Relaxed surfaces of TeS2 (R-3m)

Miller indices refer to the conventional cell with roughly a = 3.8 Å, c = 18.5 Å. A slab's termination, or an adsorbate's site, needn't be the most stable one. Unless it was free, the lattice is the bulk crystal's, which may come from another functional.

A (0001) slab (6 S and 3 Te atoms), relaxed in r2SCAN+D4:
9
Lattice="3.7969 0 0 -1.8985 3.2882 0 0 0 29.4078" pbc="T T F"
S 0 0 7.137
Te 0 2.192 8.678
S 1.898 1.096 10.223
S 0 2.192 13.161
Te 1.898 1.096 14.704
S 0 0 16.247
S 1.898 1.096 19.185
Te 0 0 20.729
S 0 2.192 22.271

A (1 0 -1 10) slab (20 S and 10 Te atoms), relaxed in r2SCAN+D4 with the first 14 atoms held:
30
Lattice="3.7969 0 0 0 12.5109 0 0 0 30.1733" pbc="T T F"
S 1.898 2.691 11.886
S 0 8.914 11.946
Te 0 0.988 12.709
S 0 5.572 13.471
S 1.898 11.795 13.531
Te 1.898 3.868 14.294
S 0 2.165 15.116
S 1.898 8.453 15.057
Te 0 6.749 15.879
S 0 11.334 16.642
S 1.898 5.046 16.702
Te 1.898 9.63 17.465
S 1.898 1.704 18.227
S 0 7.926 18.287
S 0 6.584 7.112
Te 1.898 4.637 8.026
S 1.898 9.359 8.585
S 0 3.107 8.726
Te 0 7.705 9.252
S 1.898 5.822 10.116
S 0 12.332 10.378
Te 1.898 10.57 11.235
Te 0 0.047 18.938
S 1.898 10.797 19.795
S 0 4.796 20.057
Te 1.898 2.912 20.921
S 1.898 7.511 21.447
S 0 1.258 21.589
Te 0 5.981 22.147
S 1.898 4.034 23.061
